Relaxed surfaces of CsBeSi3P5 (C2/c)

Miller indices refer to the conventional cell with roughly a = 10.2 Å, b = 10.2 Å, c = 32.3 Å, beta = 94.5°. A slab's termination, or an adsorbate's site, needn't be the most stable one. Unless it was free, the lattice is the bulk crystal's, which may come from another functional.

A (021) slab (24 Be, 24 Cs, 120 P and 72 Si atoms), relaxed in r2SCAN+rVV10 with the first 103 atoms held:
240
Lattice="10.2195 0 0 2.5526 32.7629 0 0 0 31.3381" pbc="T T F"
P 3.264 11.752 12.473
P 9.649 20.196 12.512
Si 7.034 5.177 12.645
Si 8.302 29.341 12.591
Si 1.907 5.174 12.667
P 10.857 14.262 12.798
Cs 5.748 14.436 12.825
P 1.916 22.892 12.865
P 7.023 22.916 12.872
Be 4.47 7.693 13.054
Be 9.58 7.693 13.054
P 9.581 25.232 13.237
P 4.468 25.256 13.238
Cs 5.749 0.949 13.282
P 0.638 1.123 13.309
Si 1.907 10.211 13.44
Si 7.034 10.208 13.462
Si 5.747 18.806 13.514
P 3.264 3.633 13.634
P 12.205 27.956 13.594
P 6.954 27.931 13.733
P 8.233 3.615 13.774
Si 9.58 12.76 13.854
Si 3.203 21.356 13.926
Si 8.29 21.359 13.909
P 0.64 6.335 14.134
P 5.746 6.311 14.127
P 9.579 30.445 14.058
Cs 4.469 30.619 14.086
Be 5.747 23.886 14.316
Be 10.856 23.864 14.313
P 3.195 8.676 14.501
P 8.301 8.651 14.5
Cs 9.58 17.132 14.543
P 4.469 17.305 14.571
Si 3.181 26.391 14.721
Si 8.313 26.393 14.703
Si 1.916 2.225 14.777
P 5.677 11.375 14.857
P 1.844 19.819 14.896
P 10.928 11.35 14.996
P 7.095 19.794 15.035
Si 10.857 28.944 15.115
Si 4.459 4.776 15.189
Si 9.592 4.778 15.171
P 8.303 13.864 15.321
Cs 3.192 14.037 15.349
P 4.471 22.518 15.392
P 9.578 22.493 15.391
Be 1.916 7.305 15.579
Be 7.025 7.283 15.575
Cs 8.303 0.55 15.806
P 3.194 0.724 15.833
P 12.132 24.834 15.758
P 7.026 24.858 15.765
Si 4.482 9.81 15.983
Si 9.569 9.813 15.966
Si 3.192 18.409 16.038
P 4.54 27.554 16.118
P 5.818 3.238 16.159
P 0.568 3.213 16.298
P 9.509 27.536 16.258
Si 7.025 12.363 16.378
Si 5.738 20.961 16.43
Si 10.865 20.958 16.452
P 12.134 30.046 16.583
Cs 7.023 30.22 16.609
P 3.191 5.937 16.655
P 8.304 5.913 16.654
Be 3.192 23.476 16.838
Be 8.302 23.476 16.838
P 5.749 8.253 17.02
P 10.856 8.277 17.027
Cs 7.024 16.733 17.067
P 1.915 16.907 17.094
Si 5.738 25.992 17.247
Si 10.865 25.995 17.225
Si 4.47 1.828 17.301
P 3.123 10.973 17.38
P 9.508 19.417 17.419
P 8.373 10.955 17.52
P 4.54 19.399 17.559
Si 3.192 28.544 17.638
Si 1.924 4.38 17.692
Si 7.017 4.377 17.714
P 5.747 13.465 17.845
Cs 10.857 13.639 17.872
P 1.913 22.119 17.919
P 7.026 22.095 17.912
Be 4.47 6.896 18.101
Be 9.58 6.896 18.101
Cs 0.639 0.153 18.33
P 4.471 24.435 18.284
P 9.578 24.46 18.285
P 5.747 0.326 18.356
Si 1.924 9.411 18.509
Si 7.017 9.415 18.487
Si 10.856 18.009 18.562
P 7.095 27.159 18.641
P 8.373 2.836 18.682
P 3.123 2.818 18.822
P 12.064 27.134 18.78
Si 4.471 11.963 18.901
Cs 0.826 5.009 7.033
Cs 9.713 29.164 7.083
P 9.433 25.834 8.073
P 5.531 2.738 8.248
P 4.98 26.58 8.239
Si 7.409 10.934 8.268
P 4.049 4.149 8.488
P 6.629 28.081 8.519
Si 4.003 13.029 8.628
P 2.803 29.146 8.584
P 7.807 5.109 8.716
Si 8.447 22.157 8.783
P 4.346 30.499 8.808
P 6.19 6.661 8.972
Cs 4.769 18.028 9.044
P 10.231 7.727 9.059
Si 2.538 11.316 9.136
Si 9.943 20.406 9.063
Si 2.351 22.999 9.148
Be 10.819 24.844 9.304
P 3.293 9.301 9.385
P 9.457 18.343 9.45
P 8.521 9.186 9.618
P 5.796 11.745 9.586
Be 5.47 25.001 9.557
Si 8.319 26.884 9.605
P 1.86 20.814 9.699
P 10.769 12.089 9.768
P 6.891 20.755 9.821
Si 3.466 27.329 9.797
Si 7.066 3.27 9.876
Cs 8.624 14.877 9.894
P 3.213 14.542 10.14
Si 4.687 5.482 10.235
Si 9.401 5.885 10.189
P 4.353 23.323 10.214
Si 5.863 29.458 10.183
Cs 2.672 1.102 10.32
Be 1.79 8.152 10.427
P 9.651 23.334 10.361
P 8.436 1.676 10.557
Be 6.994 7.987 10.557
P 12.195 25.799 10.662
P 7.04 25.513 10.824
Si 4.48 10.497 10.925
P 0.671 4.23 10.988
Si 9.656 10.546 11.021
Si 8.132 19.286 11.015
P 9.575 28.289 10.99
Si 1.9 13.19 11.322
P 7.154 30.829 11.35
Si 5.69 21.822 11.37
Si 10.836 21.773 11.416
Cs 11.719 31.16 11.357
P 5.661 3.915 11.475
P 3.166 6.691 11.489
P 4.463 28.334 11.498
P 8.215 6.801 11.775
Cs 1.987 17.534 11.81
Be 8.346 24.219 11.835
Be 3.166 24.348 11.776
P 5.768 9.02 12.002
P 10.913 9.021 12.033
P 6.961 17.681 12.015
Si 9.612 2.697 12.178
Si 10.828 26.826 12.17
P 8.229 11.763 12.298
P 4.378 20.234 12.34
Si 5.812 26.736 12.252
Si 8.335 20.595 18.89
Si 3.187 20.542 18.999
P 0.645 5.498 19.15
P 4.407 29.684 19.133
P 5.784 5.574 19.205
Be 10.893 23.118 19.308
Cs 9.652 29.819 19.295
P 3.176 7.809 19.443
Be 5.728 23.029 19.384
P 8.325 7.926 19.58
P 10.783 10.684 19.687
P 6.969 19.032 19.668
Si 8.247 25.533 19.745
Si 6.912 1.497 19.83
Cs 4.055 16.157 19.803
P 9.697 16.54 19.815
Si 3.158 25.569 19.759
P 5.762 10.493 20.069
P 1.935 19.041 20.149
Si 5.593 28.096 20.137
Si 4.498 4 20.206
Si 9.563 4.004 20.245
P 9.61 21.778 20.281
Be 1.938 6.495 20.535
P 4.536 21.609 20.53
Be 7.034 6.606 20.709
P 3.347 12.836 20.688
Cs 7.871 13.568 20.734
P 7.007 23.993 20.814
Si 9.681 9.188 20.901
P 1.925 24.029 20.911
P 8.269 0.123 21.005
Si 4.406 8.827 20.994
Si 8.368 17.895 20.972
Si 1.918 11.258 21.349
P 4.33 26.653 21.32
Cs 6.07 32.569 21.277
P 5.71 2.561 21.411
Si 6.055 20.095 21.394
P 9.546 26.471 21.418
P 0.682 2.575 21.514
Si 10.851 20.395 21.522
P 3.134 5.068 21.657
P 8.444 5.301 21.708
Be 2.883 22.293 21.707
P 6.968 29.018 21.678
Be 8.372 22.616 21.762
Si 10.112 24.244 21.919
Si 8.811 1.971 22.001
P 0.965 7.868 21.969
Si 7.426 26.95 22.08
Cs 12.345 29.222 22.067
P 5.908 7.734 22.236
P 6.823 16.858 22.319
Be 4.585 6.269 22.365
Si 5.865 25.259 22.368
P 2.631 9.35 22.484
Be 10.321 5.949 22.567
P 8.991 10.564 22.586
P 5.346 18.282 22.595
P 9.15 19.267 22.624
Si 7.298 3.565 22.819
P 10.555 11.913 22.865
P 7.612 20.874 22.882
Si 1.444 4.188 22.957
P 1.72 21.364 23.114
Cs 5.526 11.022 23.691
Cs 1.964 17.934 23.877

A (10-1) slab (24 Be, 24 Cs, 120 P and 72 Si atoms), relaxed in r2SCAN+rVV10 with the first 100 atoms held:
240
Lattice="10.2195 0 0 0 33.2567 0 0 0 31.175" pbc="T T F"
Si 3.182 4.655 12.437
Si 1.928 21.284 12.437
Si 8.314 4.659 12.454
Si 7.015 21.288 12.454
P 1.917 8.596 12.827
P 7.024 8.572 12.83
P 3.192 25.225 12.827
P 8.305 25.2 12.83
Si 0.638 2.143 13.04
Si 4.471 18.771 13.04
Si 8.303 12.718 13.162
Si 7.026 29.346 13.162
P 4.469 6.267 13.378
P 9.582 6.29 13.37
P 0.641 22.895 13.378
P 5.747 22.918 13.37
Si 5.757 10.203 13.746
Si 9.572 26.831 13.746
Si 0.63 10.208 13.768
Si 4.48 26.836 13.768
P 6.955 3.605 13.935
P 8.374 20.233 13.935
P 1.987 3.634 14.073
P 9.58 14.296 14.101
Cs 4.471 14.467 14.061
P 3.123 20.262 14.073
P 5.749 30.924 14.101
Cs 0.639 31.096 14.061
Be 3.193 7.726 14.344
Be 8.303 7.726 14.344
Be 1.917 24.354 14.344
Be 7.026 24.354 14.344
Cs 4.471 0.984 14.628
P 9.58 1.155 14.588
P 1.987 11.817 14.616
Cs 0.639 17.612 14.628
P 5.749 17.784 14.588
P 3.123 28.446 14.616
P 6.955 11.846 14.754
P 8.374 28.474 14.754
Si 0.63 5.243 14.92
Si 5.757 5.248 14.942
Si 4.48 21.872 14.92
Si 9.572 21.877 14.942
P 4.469 9.184 15.31
P 9.582 9.161 15.319
P 0.641 25.812 15.31
P 5.747 25.789 15.319
Si 8.303 2.734 15.526
Si 7.026 19.362 15.526
Si 0.638 13.308 15.648
Si 4.471 29.936 15.648
P 1.917 6.855 15.861
P 7.024 6.879 15.859
P 3.192 23.483 15.861
P 8.305 23.508 15.859
Si 8.314 10.792 16.235
Si 7.015 27.42 16.235
Si 3.182 10.796 16.252
Si 1.928 27.424 16.252
P 4.4 4.19 16.421
P 0.71 20.818 16.421
Cs 7.025 15.055 16.546
Cs 8.304 31.683 16.546
P 9.651 4.226 16.558
P 1.916 14.885 16.588
P 5.678 20.854 16.558
P 3.193 31.513 16.588
Be 0.638 8.303 16.833
Be 5.748 8.325 16.828
Be 4.471 24.932 16.833
Be 9.581 24.954 16.828
Cs 1.916 1.573 17.114
P 7.026 1.744 17.073
P 4.541 12.402 17.103
Cs 3.194 18.202 17.114
P 8.303 18.372 17.073
P 0.569 29.031 17.103
P 9.51 12.438 17.239
P 5.82 29.067 17.239
Si 3.204 5.836 17.426
Si 8.292 5.832 17.409
Si 1.905 22.465 17.426
Si 7.037 22.461 17.409
P 1.914 9.749 17.802
P 7.027 9.773 17.799
P 3.195 26.377 17.802
P 8.302 26.402 17.799
Si 5.748 3.32 18.013
Si 9.581 19.949 18.013
Si 3.193 13.895 18.135
Si 1.916 30.523 18.135
P 4.472 7.467 18.342
P 0.638 24.096 18.342
P 9.579 7.444 18.351
P 5.75 24.073 18.351
Si 0.647 11.38 18.718
Si 5.739 11.385 18.74
Si 4.463 28.008 18.718
Si 9.59 28.014 18.74
Cs 9.614 1.452 7.979
Cs 5.715 18.081 7.979
P 9.757 5.077 8.218
P 5.572 21.706 8.218
P 3.898 4.646 8.509
P 1.212 21.274 8.509
Cs 9.31 12.976 8.647
Cs 6.019 29.604 8.647
Si 5.637 9.039 8.682
Si 9.692 25.668 8.682
Si 4.103 10.775 8.83
Si 1.007 27.403 8.83
P 6.125 2.104 8.925
P 2.359 3.074 8.887
P 9.204 18.733 8.925
P 2.751 19.703 8.887
P 4.578 12.864 9.039
P 0.532 29.493 9.039
Si 1.399 8.107 9.202
Si 3.711 24.735 9.202
P 4.658 0.708 9.32
P 0.451 17.337 9.32
Be 3.125 6.484 9.476
P 1.976 10.358 9.534
Be 1.985 23.113 9.476
P 3.134 26.987 9.534
Be 8.63 6.139 9.565
P 7.206 10.489 9.595
Be 6.699 22.767 9.565
P 8.124 27.117 9.595
Si 0.628 4.284 9.886
Si 4.482 20.912 9.886
Si 5.466 3.999 10.051
Si 9.863 20.627 10.051
P 9.592 7.94 10.232
P 5.737 24.568 10.232
P 4.493 7.913 10.335
P 0.617 24.542 10.335
Si 3.129 1.825 10.638
Si 5.966 12.057 10.63
Si 1.981 18.453 10.638
Si 9.363 28.685 10.63
P 6.976 5.578 10.813
P 8.353 22.207 10.813
P 1.887 5.751 11.009
P 3.223 22.379 11.009
Si 3.265 9.544 11.281
Si 8.36 9.568 11.27
Si 1.845 26.172 11.281
Si 6.969 26.196 11.27
P 9.555 3.066 11.402
Cs 1.907 13.832 11.361
P 5.774 19.695 11.402
Cs 3.203 30.461 11.361
P 7.115 13.71 11.56
P 8.214 30.339 11.56
P 4.558 3.038 11.838
Be 5.771 7.079 11.844
P 0.551 19.667 11.838
Be 9.558 23.707 11.844
P 1.796 0.576 11.895
Be 0.62 7.164 11.905
P 3.314 17.204 11.895
Be 4.49 23.793 11.905
Cs 7.291 0.351 12.047
Cs 8.039 16.979 12.047
P 9.678 11.217 12.112
P 5.651 27.846 12.112
P 4.491 11.244 12.185
P 0.618 27.872 12.185
P 1.939 4.742 18.946
P 3.171 21.37 18.946
P 7.121 4.836 19.073
P 8.208 21.464 19.073
Cs 9.896 15.688 19.157
Cs 5.433 32.317 19.157
Be 3.167 8.864 19.277
Be 8.33 8.982 19.329
P 7.077 13.039 19.332
P 4.331 15.477 19.261
Be 1.943 25.492 19.277
Be 7 25.61 19.329
P 8.252 29.668 19.332
P 0.779 32.105 19.261
P 4.577 2.334 19.621
P 0.532 18.962 19.621
P 1.907 12.942 19.79
P 3.203 29.57 19.79
Cs 9.562 2.186 19.858
Si 0.69 6.415 19.86
Si 5.817 6.504 19.922
Cs 5.767 18.815 19.858
Si 4.42 23.044 19.86
Si 9.512 23.133 19.922
P 4.477 10.234 20.202
P 0.632 26.862 20.202
P 9.517 10.517 20.333
P 5.812 27.145 20.333
Si 3.424 3.996 20.528
Si 5.632 14.229 20.541
Si 1.686 20.624 20.528
Si 9.698 30.857 20.541
P 1.848 8.08 20.799
P 3.262 24.708 20.799
P 7.156 8.083 20.967
P 8.173 24.712 20.967
Si 8.054 12.132 21.097
Si 7.275 28.76 21.097
Si 3.168 11.672 21.299
Si 1.942 28.3 21.299
Be 6.041 9.807 21.508
Be 9.289 26.435 21.508
P 4.619 5.604 21.571
P 0.49 22.233 21.571
P 9.669 5.608 21.66
P 5.66 22.237 21.66
Be 0.686 9.673 21.751
Be 4.424 26.301 21.751
P 7.139 15.378 21.857
P 8.19 32.006 21.857
Si 9.17 7.827 22.037
Si 6.16 24.455 22.037
P 2.087 3.166 22.143
P 3.023 19.795 22.143
P 8.676 14.046 22.201
P 6.653 30.674 22.201
Si 1.586 5.251 22.338
P 4.872 12.964 22.291
Si 3.523 21.88 22.338
P 0.238 29.593 22.291
Cs 6.657 3.063 22.547
Si 3.04 7.06 22.486
Cs 8.672 19.692 22.547
Si 2.069 23.689 22.486
P 6.524 11.501 22.692
P 8.805 28.13 22.692
P 2.08 10.733 22.913
P 3.029 27.361 22.913
Cs 1.817 14.166 23.595
Cs 3.293 30.795 23.595

A (133) slab (32 Be, 32 Cs, 160 P and 96 Si atoms), relaxed in r2SCAN+rVV10 with the first 124 atoms held:
320
Lattice="16.1585 0 0 0.8058 34.0239 0 0 0 27.6631" pbc="T T F"
P 13.331 18.07 11.404
P 15.798 15.383 11.475
Cs 5.251 18.237 11.459
Cs 14.946 21.274 11.594
P 6.866 21.441 11.648
P 4.397 24.125 11.576
Si 2.814 8.512 11.705
Si 10.894 8.512 11.708
Be 0.403 11.198 11.722
Be 8.483 11.187 11.719
Si 6.064 13.856 11.75
Si 14.13 13.864 11.725
P 12.566 24.07 11.746
P 2.02 26.937 11.732
P 10.099 26.96 11.739
P 7.673 29.44 11.694
P 15.754 29.438 11.697
Cs 2.02 1.1 11.842
Cs 10.099 1.101 11.842
Si 11.714 16.567 11.766
P 5.161 32.287 11.818
P 13.24 32.284 11.816
Cs 6.059 3.887 12.747
Cs 14.139 3.888 12.748
P 3.724 6.729 12.773
P 11.804 6.725 12.772
P 6.865 12.052 12.85
P 4.398 14.942 12.843
Si 5.25 22.445 12.823
Si 10.901 25.156 12.84
P 1.21 9.574 12.892
P 9.291 9.573 12.895
P 14.944 12.076 12.857
P 10.098 17.571 12.941
Si 2.834 25.148 12.864
Be 8.482 27.825 12.871
Be 16.561 27.814 12.867
Si 6.07 30.501 12.881
Si 14.151 30.5 12.884
P 12.567 14.887 13.014
Cs 2.018 17.738 12.995
Cs 11.714 20.775 13.131
P 1.166 23.63 13.114
Si 2.019 5.31 13.209
Si 10.098 5.308 13.208
Si 7.688 8.016 13.233
Si 15.766 8.017 13.23
P 3.634 20.942 13.185
P 4.441 28.964 13.238
P 12.522 28.963 13.242
P 6.868 0.434 13.325
P 14.947 0.435 13.324
Be 5.251 10.678 13.252
Be 13.33 10.688 13.256
Si 2.835 13.358 13.285
Si 10.901 13.366 13.261
Si 8.483 16.067 13.302
P 9.334 23.575 13.283
P 14.943 26.437 13.27
P 6.864 26.46 13.278
P 2.108 31.816 13.269
P 10.186 31.812 13.268
P 2.827 3.556 14.338
P 10.907 3.556 14.339
P 0.314 6.202 14.395
P 8.393 6.199 14.394
P 6.06 9.051 14.425
P 14.137 9.052 14.421
P 3.637 11.554 14.385
P 11.716 11.577 14.393
P 1.167 14.44 14.38
Si 2.018 21.948 14.361
Si 15.758 24.649 14.402
Si 7.666 24.657 14.378
Be 5.25 27.337 14.411
Be 13.329 27.326 14.408
Si 2.813 29.998 14.43
Si 10.894 29.997 14.433
P 9.335 14.385 14.549
P 6.867 17.072 14.478
Cs 14.946 17.24 14.532
Si 8.482 32.705 14.454
Si 16.561 32.706 14.455
P 14.093 23.128 14.65
Cs 8.482 20.277 14.668
P 16.562 20.444 14.722
Si 4.431 7.514 14.782
Si 12.509 7.515 14.779
Be 2.019 10.189 14.792
Be 10.098 10.2 14.796
Si 7.667 12.866 14.799
Si 15.759 12.858 14.823
Si 5.251 15.57 14.84
P 6.103 23.072 14.82
P 11.715 25.939 14.806
P 3.636 25.962 14.813
P 1.209 28.442 14.768
P 9.291 28.441 14.771
Cs 3.636 0.103 14.916
Cs 11.715 0.103 14.915
P 6.777 31.286 14.89
P 14.856 31.289 14.892
Cs 7.675 2.89 15.822
Cs 15.754 2.89 15.821
P 5.34 5.727 15.845
P 13.419 5.731 15.847
P 0.401 11.055 15.924
P 8.481 11.078 15.931
P 14.093 13.945 15.917
Si 14.945 21.447 15.897
Si 4.437 24.158 15.913
Si 12.529 24.151 15.938
Be 2.018 26.827 15.945
Be 10.097 26.817 15.941
P 2.828 8.575 15.969
P 10.905 8.576 15.966
P 3.634 16.573 16.015
Si 7.687 29.502 15.958
Si 15.765 29.503 15.955
P 6.103 13.889 16.087
Cs 11.713 16.74 16.069
Cs 5.25 19.777 16.204
P 10.861 22.632 16.188
P 13.329 19.945 16.259
Cs 7.704 24.914 6.473
P 5.295 16.901 8.004
P 3.723 18.393 7.997
P 14.276 16.219 8.062
Cs 12.473 19.322 8.055
Cs 8.356 1.789 8.179
Cs 0.336 1.854 8.246
P 15.509 6.329 8.187
P 7.436 6.371 8.171
P 13.917 7.734 8.182
P 5.837 7.764 8.176
P 2.34 11.523 8.243
P 10.455 11.514 8.235
P 0.734 13.119 8.2
P 8.901 13.157 8.22
Si 12.664 26.49 8.232
P 2.664 25.343 8.266
Si 4.684 26.06 8.314
P 16.373 27.864 8.396
P 10.782 25.146 8.5
P 8.368 27.769 8.454
P 5.975 30.325 8.5
P 14.02 30.328 8.492
P 13.281 22.603 8.61
P 3.59 33.261 8.564
P 11.646 33.294 8.574
Si 13.999 24.628 8.661
Si 7.112 32.202 8.668
Si 15.109 32.178 8.797
Si 13.684 33.966 8.843
Be 1.696 29.039 8.914
Be 9.859 28.974 8.904
Si 5.618 33.918 8.877
Be 15.162 12.282 9.012
Be 7.125 12.376 9.011
Si 12.781 15.058 8.988
Si 4.483 15.173 8.966
Si 1.987 17.556 8.997
Si 1.334 9.825 9.125
Si 9.398 9.852 9.124
Cs 12.342 4.828 9.33
Cs 4.299 4.843 9.354
Cs 2.578 21.948 9.484
P 2.164 7.815 9.643
P 10.232 7.839 9.641
P 13.322 13.03 9.741
P 5.272 13.183 9.701
P 10.848 15.889 9.697
P 16.382 18.602 9.674
Cs 8.529 18.764 9.693
Si 11.534 23.445 9.744
Si 1.193 26.3 9.652
Be 6.893 28.769 9.742
Si 4.524 31.551 9.697
Si 12.571 31.582 9.698
P 7.459 10.488 9.84
Si 9.265 26.198 9.77
Be 14.976 28.814 9.752
P 15.552 10.43 9.856
P 2.651 15.733 9.992
P 7.608 24.644 10.026
Be 3.594 11.749 10.095
Be 11.662 11.672 10.141
Si 14.846 16.992 10.128
P 10.037 21.861 10.118
P 15.766 24.654 10.059
P 5.467 1.466 10.245
Si 0.394 6.429 10.199
Si 8.468 6.45 10.194
Si 5.998 8.802 10.173
Si 14.08 8.761 10.183
Si 1.086 14.152 10.191
Si 9.357 14.214 10.186
P 5.224 27.406 10.162
P 13.332 27.459 10.216
P 10.954 30.023 10.249
P 8.629 32.78 10.211
P 16.719 32.769 10.205
P 13.556 1.471 10.252
P 2.885 30.004 10.251
P 1.245 4.606 11.172
P 9.311 4.621 11.169
P 4.417 10.041 11.247
P 7.671 15.388 11.231
P 12.51 10.006 11.269
Si 8.458 22.942 11.256
Si 6.052 25.672 11.318
Si 14.121 25.685 11.302
Be 3.663 28.27 11.344
Be 11.734 28.301 11.347
P 6.764 7.139 11.435
P 14.848 7.106 11.447
P 2.057 12.531 11.374
P 10.146 12.515 11.373
Si 1.201 30.964 11.396
Si 9.26 30.982 11.392
Si 6.928 33.666 11.415
Si 15.005 33.668 11.414
Si 3.573 4.349 16.249
Si 11.655 4.347 16.249
P 3.737 30.876 16.228
P 11.812 30.908 16.216
Si 1.241 7.032 16.271
Si 9.3 7.05 16.267
Be 6.838 9.745 16.319
Be 14.925 9.713 16.316
Si 4.449 12.343 16.345
P 8.444 25.484 16.29
P 16.513 25.499 16.29
Si 12.538 12.33 16.361
Si 2.043 15.072 16.407
P 2.83 22.627 16.432
P 6.083 27.973 16.416
P 14.15 28.009 16.394
P 1.189 33.394 16.494
P 9.256 33.409 16.491
P 4.228 2.525 17.419
P 12.297 2.52 17.411
P 7.616 8.011 17.412
P 15.706 7.992 17.414
P 13.327 10.556 17.447
P 1.872 5.235 17.452
P 9.941 5.246 17.458
P 5.277 10.608 17.501
P 0.464 16.154 17.545
Si 11.814 21.023 17.535
Si 1.144 23.801 17.477
Si 9.415 23.863 17.472
Be 14.997 26.343 17.522
Si 4.503 29.212 17.49
Si 12.58 29.253 17.48
Si 2.033 31.564 17.469
Si 10.107 31.586 17.464
P 2.893 13.37 17.637
P 10.894 13.361 17.604
Be 6.906 26.265 17.568
P 7.85 22.282 17.671
P 3.042 27.527 17.823
P 11.107 27.585 17.807
Be 3.608 9.246 17.921
Be 11.684 9.201 17.911
Si 1.236 11.816 17.893
Si 15.125 14.569 17.92
P 13.338 24.984 17.922
Si 14.089 6.432 17.965
Si 5.977 6.464 17.966
Si 9.307 11.715 18.011
Cs 1.972 19.251 17.97
P 10.278 19.412 17.989
P 15.811 22.125 17.966
P 5.229 24.831 17.962
P 8.337 30.2 18.02
P 16.427 30.175 18.022
Cs 7.922 16.067 18.18
Cs 6.202 33.172 18.309
Cs 14.317 33.187 18.334
Si 1.102 28.163 18.539
Si 9.167 28.189 18.538
Be 8.804 8.975 18.749
Si 8.514 20.458 18.666
Si 6.018 22.842 18.697
Si 13.878 22.957 18.676
Be 3.375 25.639 18.652
Be 11.497 25.732 18.651
Si 12.976 4.049 18.821
Si 4.882 4.097 18.786
Be 0.642 9.041 18.759
Si 11.55 5.836 18.866
Si 3.389 5.812 18.995
Si 12.661 13.387 19.002
P 15.014 4.721 19.089
P 6.911 4.753 19.099
P 13.378 15.412 19.053
P 4.526 7.689 19.163
P 12.639 7.687 19.171
P 2.133 10.246 19.209
P 15.877 12.869 19.163
P 10.286 10.151 19.267
Si 5.817 11.955 19.349
Cs 9.359 2.137 19.417
Si 13.995 11.524 19.431
P 7.837 12.672 19.397
P 1.6 24.858 19.443
P 8.161 26.491 19.421
P 16.205 26.501 19.428
Cs 1.339 2.201 19.484
P 9.767 24.896 19.463
P 4.664 30.25 19.487
P 12.742 30.281 19.481
P 3.065 31.644 19.492
P 11.15 31.685 19.476
Cs 14.187 18.693 19.608
P 12.384 21.796 19.601
P 6.778 19.622 19.666
P 5.206 21.114 19.659
Cs 2.797 13.101 21.19
